Relaxed structures: P4mm BaTiO3(100) on Pa-3 RuTe2(100)

5 cells of BaTiO3(100) on 2 of RuTe2(100), with [02-1] along [011]; the film is strained by +2.1% and +0.5% in the plane and −0.4% along its normal. The learned potential PET-MAD placed the film on the substrate, for up to three pairs of terminations. DFT then relaxed up to 6 Å on each side of the interface, with the rest of the substrate held and the rest of the film rigid, and the same atoms of each slab alone.

The interface (25 Ba, 75 O, 28 Ru, 56 Te and 25 Ti atoms), relaxed in r2SCAN+rVV10:
209
Lattice="6.4169 6.4169 0 -6.4169 6.4169 0 0 0 56" pbc="T T F"
Te -0.855 2.361 7.135
Te -2.363 5.566 7.134
Te 4.054 5.566 7.134
Te -0.855 8.778 7.135
Ru -3.142 3.271 8.103
Ru -0.075 6.483 8.103
Ru 6.342 6.483 8.103
Ru -3.142 9.688 8.103
Te 0.813 4.051 8.68
Te -4.026 7.256 8.685
Te 2.391 7.256 8.685
Te 0.813 10.468 8.68
Te -0.832 0.839 10.373
Te -2.379 4.048 10.371
Te 4.038 4.048 10.371
Te -0.833 7.256 10.373
Ru -0.006 3.206 11.159
Ru -3.203 6.415 11.159
Ru 3.214 6.415 11.159
Ru -0.006 9.622 11.159
Te 2.395 2.395 11.973
Te -5.603 5.603 11.973
Te 0.814 5.603 11.973
Te 2.395 8.812 11.973
Te -0.814 2.395 13.553
Te -2.395 5.603 13.553
Te 4.022 5.603 13.553
Te -0.814 8.811 13.553
Ru 0 0 14.367
Ru -3.208 3.208 14.367
Ru 3.208 3.208 14.367
Ru 0 6.417 14.367
Te 0.814 4.022 15.181
Te -4.022 7.231 15.181
Te 2.395 7.231 15.181
Te 0.814 10.439 15.181
Te -0.814 0.814 16.762
Te -2.395 4.022 16.762
Te 4.022 4.022 16.762
Te -0.814 7.231 16.762
Ru 0 3.208 17.576
Ru -3.208 6.417 17.576
Ru 3.208 6.417 17.576
Ru 0 9.625 17.576
Te 2.395 2.395 18.39
Te -5.603 5.603 18.39
Te 0.814 5.603 18.39
Te 2.395 8.812 18.39
Te -0.814 2.395 19.97
Te -2.395 5.603 19.97
Te 4.022 5.603 19.97
Te -0.814 8.811 19.97
Ru 0 0 20.784
Ru -3.208 3.208 20.784
Ru 3.208 3.208 20.784
Ru 0 6.417 20.784
Te 0.814 4.022 21.598
Te -4.022 7.231 21.598
Te 2.395 7.231 21.598
Te 0.814 10.439 21.598
Te -0.821 0.82 23.175
Te -2.39 4.029 23.173
Te 4.026 4.028 23.174
Te -0.821 7.235 23.172
Ru 0.002 3.214 24.005
Ru -3.213 6.422 24.004
Ru 3.204 6.421 24.003
Ru -0.001 9.628 24
Te 0.813 5.595 24.79
Te -4.03 8.801 24.789
Te 2.393 8.805 24.785
Te 0.813 12.01 24.785
Te -0.814 2.384 26.445
Te -2.396 5.589 26.441
Te 4.028 5.587 26.433
Te -0.834 8.791 26.421
Ru 3.164 3.177 27.059
Ru -6.374 6.377 27.056
Ru 0.034 6.382 27.06
Ru 3.159 9.585 27.054
Te 0.862 10.497 27.948
Te 0.868 4.109 27.986
Te -4.084 7.309 27.972
Te 2.334 7.309 27.963
O 0.387 1.705 31.152
Ba 2.857 2.948 31.188
Ba -0.996 4.24 31.193
Ba -4.837 5.528 31.222
O 1.685 5.557 31.16
Ba 4.152 6.799 31.185
O -2.139 6.851 31.163
Ba 0.292 8.102 31.183
O 2.975 9.427 31.154
O -0.913 10.707 31.167
Ti 0.242 1.648 33.032
Ti 1.53 5.494 33.027
Ti -2.312 6.781 33.032
O -4.083 7.468 33.049
O 2.303 7.516 33.045
Ti 2.814 9.343 33.028
Ti -1.047 10.63 33.033
O -1.522 2.328 33.057
O 1.013 3.661 33.051
O 3.605 4.895 33.066
O -2.835 4.954 33.06
O -0.234 6.18 33.059
O 6.149 6.233 33.064
O -1.55 8.799 33.06
O 1.044 10.022 33.051
O 0.397 1.715 35.064
Ba 2.868 2.957 35.063
Ba -0.981 4.242 35.063
Ba -4.83 5.523 35.063
O 1.679 5.565 35.067
O -2.168 6.849 35.068
Ba 4.15 6.807 35.063
Ba 0.303 8.091 35.062
O 2.963 9.414 35.062
O -0.886 10.699 35.07
Ti 0.21 1.636 37.021
O -1.485 2.329 37.014
O 1.032 3.684 37.015
O 3.648 4.895 37.014
O -2.818 4.967 37.015
Ti 1.494 5.486 37.021
O -0.202 6.179 37.014
O 6.166 6.25 37.015
Ti -2.356 6.77 37.021
O -4.052 7.462 37.014
O 2.316 7.534 37.015
O -1.535 8.817 37.015
Ti 2.777 9.336 37.021
O 1.082 10.029 37.014
Ti -1.073 10.62 37.021
O 0.397 1.712 38.992
Ba 2.86 2.958 38.997
Ba -0.99 4.242 38.997
Ba -4.84 5.525 38.997
O 1.68 5.562 38.992
O -2.17 6.845 38.992
Ba 4.143 6.808 38.997
Ba 0.293 8.092 38.997
O 2.964 9.412 38.992
O -0.886 10.695 38.992
Ti 0.21 1.636 40.982
O -1.485 2.329 40.974
O 1.032 3.684 40.975
O 3.648 4.895 40.974
O -2.818 4.967 40.975
Ti 1.494 5.486 40.982
O -0.202 6.179 40.974
O 6.166 6.25 40.975
Ti -2.356 6.77 40.982
O -4.052 7.462 40.974
O 2.316 7.534 40.975
O -1.535 8.817 40.975
Ti 2.777 9.336 40.982
O 1.082 10.029 40.974
Ti -1.073 10.62 40.982
O 0.397 1.712 42.953
Ba 2.86 2.958 42.958
Ba -0.99 4.242 42.958
Ba -4.84 5.525 42.958
O 1.68 5.562 42.953
O -2.17 6.845 42.953
Ba 4.143 6.808 42.958
Ba 0.293 8.092 42.958
O 2.964 9.412 42.953
O -0.886 10.695 42.953
Ti 0.209 1.63 44.905
O -1.488 2.328 44.918
O 1.035 3.692 44.92
O 3.646 4.895 44.918
O -2.815 4.976 44.92
Ti 1.493 5.48 44.905
O -0.204 6.179 44.918
O 6.169 6.259 44.92
Ti -2.357 6.763 44.905
O -4.054 7.462 44.918
O 2.319 7.542 44.92
O -1.531 8.826 44.92
Ti 2.776 9.33 44.905
O 1.079 10.029 44.918
Ti -1.074 10.613 44.905
O 0.398 1.72 46.891
O 1.681 5.57 46.891
O -2.169 6.853 46.891
O 2.965 9.42 46.891
O -0.886 10.703 46.891
Ba 2.873 2.958 46.984
Ba -0.978 4.241 46.984
Ba -4.828 5.525 46.984
Ba 4.156 6.808 46.984
Ba 0.306 8.092 46.984
Ti 0.22 1.631 48.759
Ti 1.503 5.481 48.759
Ti -2.347 6.765 48.759
Ti 2.787 9.331 48.759
Ti -1.064 10.615 48.759
O -1.433 2.345 48.873
O 1.084 3.728 48.875
O 3.701 4.912 48.873
O -2.766 5.011 48.875
O -0.149 6.195 48.873
O 6.217 6.294 48.875
O -4 7.479 48.873
O 2.367 7.578 48.875
O -1.483 8.861 48.875
O 1.134 10.045 48.873

The strained slab of P4mm BaTiO3(100) alone (25 Ba, 75 O and 25 Ti atoms), relaxed in r2SCAN+rVV10:
125
Lattice="6.4169 6.4169 0 -6.4169 6.4169 0 0 0 32" pbc="T T F"
O 0.397 1.713 7.137
O 1.681 5.564 7.137
O -2.17 6.847 7.136
O 2.965 9.414 7.137
O -0.886 10.697 7.136
Ba 2.859 2.947 7.197
Ba -0.993 4.23 7.196
Ba -4.841 5.514 7.196
Ba 4.141 6.798 7.196
Ba 0.29 8.082 7.197
Ti 0.244 1.64 9.019
O -1.524 2.323 9.036
O 1.014 3.661 9.035
O -2.836 4.945 9.036
O 3.609 4.89 9.036
Ti 1.527 5.49 9.018
O -0.241 6.174 9.036
O 6.147 6.227 9.036
Ti -2.323 6.774 9.019
O -4.092 7.457 9.036
O 2.297 7.512 9.036
O -1.553 8.795 9.036
Ti 2.811 9.34 9.02
O 1.043 10.024 9.036
Ti -1.04 10.625 9.019
O 0.395 1.71 11.042
O 1.678 5.56 11.041
O -2.172 6.844 11.041
O 2.961 9.411 11.041
O -0.889 10.694 11.042
Ba 2.866 2.953 11.056
Ba -0.984 4.236 11.056
Ba -4.834 5.519 11.056
Ba 4.149 6.802 11.056
Ba 0.299 8.086 11.056
Ti 0.209 1.631 13.007
O -1.487 2.324 13
O 1.031 3.679 13.001
O 3.647 4.891 13
O -2.82 4.962 13.001
Ti 1.492 5.481 13.007
O -0.203 6.174 13
O 6.164 6.246 13.001
Ti -2.358 6.765 13.007
O -4.054 7.457 13
O 2.314 7.529 13.001
O -1.536 8.812 13.001
Ti 2.775 9.332 13.007
O 1.08 10.024 13
Ti -1.075 10.615 13.007
O 0.396 1.707 14.978
Ba 2.858 2.953 14.983
Ba -0.992 4.237 14.983
Ba -4.842 5.52 14.983
O 1.679 5.557 14.978
O -2.171 6.841 14.978
Ba 4.142 6.804 14.983
Ba 0.291 8.087 14.983
O 2.962 9.407 14.978
O -0.888 10.691 14.978
Ti 0.209 1.631 16.968
O -1.487 2.324 16.961
O 1.031 3.679 16.961
O 3.647 4.891 16.961
O -2.82 4.962 16.961
Ti 1.492 5.481 16.968
O -0.203 6.174 16.961
O 6.164 6.246 16.961
Ti -2.358 6.765 16.968
O -4.054 7.457 16.961
O 2.314 7.529 16.961
O -1.536 8.812 16.961
Ti 2.775 9.332 16.968
O 1.08 10.024 16.961
Ti -1.075 10.615 16.968
O 0.396 1.707 18.939
Ba 2.858 2.953 18.944
Ba -0.992 4.237 18.944
Ba -4.842 5.52 18.944
O 1.679 5.557 18.939
O -2.171 6.841 18.939
Ba 4.142 6.804 18.944
Ba 0.291 8.087 18.944
O 2.962 9.407 18.939
O -0.888 10.691 18.939
Ti 0.208 1.625 20.892
O -1.489 2.324 20.904
O 1.034 3.687 20.906
O 3.644 4.89 20.904
O -2.816 4.971 20.906
Ti 1.491 5.475 20.892
O -0.206 6.174 20.904
O 6.167 6.254 20.906
Ti -2.359 6.758 20.892
O -4.056 7.457 20.904
O 2.317 7.538 20.906
O -1.533 8.821 20.906
Ti 2.775 9.325 20.892
O 1.077 10.024 20.904
Ti -1.076 10.609 20.892
O 0.396 1.715 22.877
O 1.68 5.565 22.877
O -2.171 6.848 22.877
O 2.963 9.415 22.877
O -0.887 10.699 22.877
Ba 2.871 2.953 22.971
Ba -0.979 4.237 22.971
Ba -4.829 5.52 22.971
Ba 4.154 6.803 22.971
Ba 0.304 8.087 22.971
Ti 0.218 1.626 24.745
Ti 1.502 5.476 24.745
Ti -2.349 6.76 24.745
Ti 2.785 9.327 24.745
Ti -1.065 10.61 24.745
O -1.434 2.34 24.859
O 1.082 3.723 24.861
O 3.699 4.907 24.859
O -2.768 5.006 24.861
O -0.151 6.19 24.859
O 6.216 6.29 24.861
O -4.001 7.474 24.859
O 2.366 7.573 24.861
O -1.485 8.856 24.861
O 1.132 10.041 24.859

The interface (25 Ba, 75 O, 28 Ru, 56 Te and 25 Ti atoms), relaxed in r2SCAN+rVV10:
209
Lattice="6.4169 6.4169 0 -6.4169 6.4169 0 0 0 56" pbc="T T F"
Te -2.363 5.566 7.35
Te 4.054 5.566 7.35
Te -0.855 2.361 7.351
Te -0.855 8.778 7.351
Ru -3.142 3.271 8.319
Ru -0.075 6.483 8.319
Ru 6.342 6.483 8.319
Ru -3.142 9.688 8.319
Te 0.813 4.051 8.897
Te -4.026 7.256 8.901
Te 2.391 7.256 8.901
Te 0.813 10.468 8.897
Te -0.832 0.839 10.589
Te -2.379 4.048 10.587
Te 4.038 4.048 10.587
Te -0.833 7.256 10.589
Ru -0.006 3.206 11.375
Ru -3.203 6.415 11.375
Ru 3.214 6.415 11.375
Ru -0.006 9.622 11.375
Te 2.395 2.395 12.189
Te -5.603 5.603 12.189
Te 0.814 5.603 12.189
Te 2.395 8.812 12.189
Te -0.814 2.395 13.769
Te -2.395 5.603 13.769
Te 4.022 5.603 13.769
Te -0.814 8.811 13.769
Ru 0 0 14.583
Ru -3.208 3.208 14.583
Ru 3.208 3.208 14.583
Ru 0 6.417 14.583
Te 0.814 4.022 15.397
Te -4.022 7.231 15.397
Te 2.395 7.231 15.397
Te 0.814 10.439 15.397
Te -0.814 0.814 16.978
Te -2.395 4.022 16.978
Te 4.022 4.022 16.978
Te -0.814 7.231 16.978
Ru 0 3.208 17.792
Ru -3.208 6.417 17.792
Ru 3.208 6.417 17.792
Ru 0 9.625 17.792
Te 2.395 2.395 18.606
Te -5.603 5.603 18.606
Te 0.814 5.603 18.606
Te 2.395 8.812 18.606
Te -0.814 2.395 20.186
Te -2.395 5.603 20.186
Te 4.022 5.603 20.186
Te -0.814 8.811 20.186
Ru 0 0 21
Ru -3.208 3.208 21
Ru 3.208 3.208 21
Ru 0 6.417 21
Te 0.814 4.022 21.814
Te -4.022 7.231 21.814
Te 2.395 7.231 21.814
Te 0.814 10.439 21.814
Te -2.397 4.021 23.398
Te -0.821 7.229 23.398
Te 5.595 7.231 23.388
Te -2.387 10.441 23.39
Ru 0.001 3.206 24.205
Ru -3.217 6.418 24.23
Ru 3.205 6.414 24.207
Ru 0.001 9.626 24.223
Te 2.391 2.391 24.999
Te 0.817 5.581 25.003
Te 2.39 8.789 25.012
Te 0.809 12.009 25.006
Te -0.817 2.367 26.644
Te -2.386 5.563 26.67
Te 4.007 5.584 26.659
Te -0.827 8.782 26.657
Ru 3.152 3.165 27.281
Ru 0.043 6.367 27.261
Ru 3.165 9.558 27.281
Ru 0.029 12.779 27.285
Te -4.103 7.302 28.128
Te 0.849 4.085 28.187
Te 2.328 7.278 28.192
Te 0.876 10.478 28.156
O 0.38 1.446 30.902
O -2.157 6.543 30.932
O 4.222 6.646 30.935
O 0.323 7.968 30.875
O 2.998 9.136 30.906
O -3.496 9.282 30.922
O -0.943 4.068 30.972
O 1.672 5.322 30.96
O -4.818 5.384 30.974
Ti -0.51 5.825 31.048
Ti -4.383 7.126 31.007
Ti 0.698 9.726 30.997
O -0.959 10.438 30.977
Ti -1.774 2.003 31.055
Ti 3.357 4.608 31.076
Ba 0.872 3.33 32.833
Ba -3.006 4.611 32.818
Ba 2.13 7.214 32.816
Ba -1.723 8.455 32.819
O -1.617 2.082 32.91
O 3.506 4.678 32.927
O -0.33 5.954 32.904
O -4.176 7.253 32.913
O 0.945 9.791 32.902
Ba -0.422 12.324 32.854
O 0.335 1.426 34.884
Ti -1.808 2.005 34.907
O -0.985 4.066 34.877
Ti 3.321 4.575 34.909
O 1.615 5.277 34.887
O -4.837 5.351 34.877
Ti -0.524 5.855 34.901
O -2.229 6.555 34.883
O 4.144 6.636 34.889
Ti -4.372 7.139 34.886
O 0.294 7.914 34.88
O 2.905 9.125 34.882
O -3.553 9.205 34.889
Ti 0.754 9.704 34.882
O -0.95 10.409 34.881
O -1.623 2.09 36.846
O 3.511 4.657 36.846
O -0.339 5.941 36.846
O -4.189 7.224 36.846
O 0.944 9.791 36.846
Ba 0.84 3.337 36.851
Ba -3.01 4.62 36.851
Ba 2.124 7.187 36.851
Ba -1.727 8.47 36.851
Ba -0.443 12.321 36.851
O 0.345 1.424 38.829
Ti -1.809 2.015 38.836
O -0.988 4.062 38.83
Ti 3.324 4.582 38.836
O -4.838 5.346 38.83
O 1.629 5.274 38.829
Ti -0.526 5.865 38.836
O -2.221 6.557 38.829
O 4.146 6.629 38.83
Ti -4.376 7.148 38.836
O 0.296 7.913 38.83
O 2.912 9.124 38.829
O -3.554 9.196 38.83
Ti 0.757 9.715 38.836
O -0.938 10.408 38.829
O -1.623 2.09 40.807
Ba 0.84 3.337 40.812
Ba -3.01 4.62 40.812
O 3.511 4.657 40.807
O -0.339 5.941 40.807
O -4.189 7.224 40.807
Ba 2.124 7.187 40.812
Ba -1.727 8.47 40.812
O 0.944 9.791 40.807
Ba -0.443 12.321 40.812
O 0.345 1.424 42.789
Ti -1.809 2.015 42.796
O -0.988 4.062 42.79
Ti 3.324 4.582 42.796
O -4.838 5.346 42.79
O 1.629 5.274 42.789
Ti -0.526 5.865 42.796
O -2.221 6.557 42.789
O 4.146 6.629 42.79
Ti -4.376 7.148 42.796
O 0.296 7.913 42.79
O 2.912 9.124 42.789
O -3.554 9.196 42.79
Ti 0.757 9.715 42.796
O -0.938 10.408 42.789
O -1.623 2.095 44.748
Ba 0.842 3.333 44.741
Ba -3.008 4.616 44.741
O 3.511 4.661 44.748
O -0.339 5.945 44.748
O -4.19 7.228 44.748
Ba 2.125 7.183 44.741
Ba -1.725 8.466 44.741
O 0.944 9.795 44.748
Ba -0.442 12.317 44.741
O 0.306 1.421 46.761
Ti -1.779 2.023 46.779
O -1.009 4.045 46.763
Ti 3.355 4.59 46.779
O -4.859 5.329 46.763
O 1.589 5.272 46.761
Ti -0.495 5.873 46.779
O -2.261 6.555 46.761
O 4.124 6.612 46.763
Ti -4.345 7.156 46.779
O 0.274 7.896 46.763
O 2.873 9.122 46.761
O -3.576 9.179 46.763
Ti 0.788 9.723 46.779
O -0.978 10.405 46.761
Ba 0.832 3.326 48.6
Ba -3.018 4.609 48.6
Ba 2.116 7.176 48.6
Ba -1.735 8.46 48.6
Ba -0.451 12.31 48.6
O -1.618 2.099 48.656
O 3.515 4.666 48.656
O -0.335 5.949 48.656
O -4.185 7.233 48.656
O 0.949 9.8 48.656

The strained slab of P4mm BaTiO3(100) alone (25 Ba, 75 O and 25 Ti atoms), relaxed in r2SCAN+rVV10:
125
Lattice="6.4169 6.4169 0 -6.4169 6.4169 0 0 0 32" pbc="T T F"
O 0.394 1.431 7.144
O -0.937 4.093 7.144
O 1.677 5.282 7.144
O -4.787 5.376 7.144
O -2.173 6.565 7.144
O 4.196 6.66 7.144
O 0.346 7.943 7.144
O 2.96 9.132 7.144
O -3.504 9.226 7.144
O -0.89 10.415 7.144
Ti -1.804 1.996 7.254
Ti 3.33 4.563 7.254
Ti -0.52 5.846 7.254
Ti -4.37 7.13 7.254
Ti 0.763 9.697 7.254
Ba 0.851 3.324 9.025
Ba -2.999 4.608 9.025
Ba 2.135 7.174 9.025
Ba -1.715 8.458 9.025
Ba -0.432 12.308 9.025
O -1.626 2.085 9.115
O 3.508 4.651 9.115
O -0.343 5.935 9.115
O -4.193 7.218 9.115
O 0.941 9.785 9.115
O 0.331 1.411 11.092
Ti -1.816 1.991 11.107
O -0.992 4.055 11.091
Ti 3.318 4.558 11.107
O -4.842 5.338 11.091
O 1.615 5.261 11.092
Ti -0.533 5.842 11.107
O -2.236 6.545 11.092
O 4.142 6.621 11.091
Ti -4.383 7.125 11.107
O 0.291 7.905 11.091
O 2.898 9.112 11.092
O -3.559 9.188 11.091
Ti 0.751 9.692 11.107
O -0.952 10.395 11.092
O -1.628 2.077 13.054
Ba 0.835 3.323 13.059
Ba -3.015 4.607 13.059
O 3.506 4.644 13.054
O -0.345 5.927 13.054
O -4.195 7.21 13.054
Ba 2.118 7.173 13.059
Ba -1.732 8.457 13.059
O 0.939 9.777 13.054
Ba -0.449 12.307 13.059
O 0.34 1.41 15.036
Ti -1.815 2.001 15.043
O -0.993 4.049 15.037
Ti 3.319 4.568 15.043
O -4.843 5.332 15.037
O 1.623 5.26 15.036
Ti -0.531 5.851 15.043
O -2.227 6.544 15.036
O 4.141 6.615 15.037
Ti -4.381 7.135 15.043
O 0.29 7.899 15.037
O 2.907 9.111 15.036
O -3.56 9.182 15.037
Ti 0.752 9.701 15.043
O -0.943 10.394 15.036
O -1.628 2.077 17.015
Ba 0.835 3.323 17.019
Ba -3.015 4.607 17.019
O 3.506 4.644 17.015
O -0.345 5.927 17.015
O -4.195 7.21 17.015
Ba 2.118 7.173 17.019
Ba -1.732 8.457 17.019
O 0.939 9.777 17.015
Ba -0.449 12.307 17.019
O 0.34 1.41 18.997
Ti -1.815 2.001 19.004
O -0.993 4.049 18.998
Ti 3.319 4.568 19.004
O -4.843 5.332 18.998
O 1.623 5.26 18.997
Ti -0.531 5.851 19.004
O -2.227 6.544 18.997
O 4.141 6.615 18.998
Ti -4.381 7.135 19.004
O 0.29 7.899 18.998
O 2.907 9.111 18.997
O -3.56 9.182 18.998
Ti 0.752 9.701 19.004
O -0.943 10.394 18.997
Ba 0.836 3.319 20.948
Ba -3.014 4.603 20.948
Ba 2.12 7.169 20.948
Ba -1.73 8.453 20.948
Ba -0.447 12.303 20.948
O -1.628 2.081 20.956
O 3.505 4.648 20.956
O -0.345 5.931 20.956
O -4.195 7.214 20.956
O 0.939 9.781 20.956
O 0.3 1.408 22.969
Ti -1.784 2.009 22.987
O -1.015 4.032 22.971
Ti 3.35 4.576 22.987
O -4.865 5.315 22.971
O 1.584 5.258 22.969
Ti -0.501 5.859 22.987
O -2.266 6.541 22.969
O 4.119 6.599 22.971
Ti -4.351 7.143 22.987
O 0.269 7.882 22.971
O 2.867 9.108 22.969
O -3.581 9.165 22.971
Ti 0.783 9.71 22.987
O -0.983 10.391 22.969
Ba 0.827 3.312 24.808
Ba -3.023 4.596 24.808
Ba 2.11 7.162 24.808
Ba -1.74 8.446 24.808
Ba -0.457 12.296 24.808
O -1.623 2.085 24.863
O 3.51 4.652 24.863
O -0.34 5.936 24.863
O -4.19 7.219 24.863
O 0.943 9.786 24.863
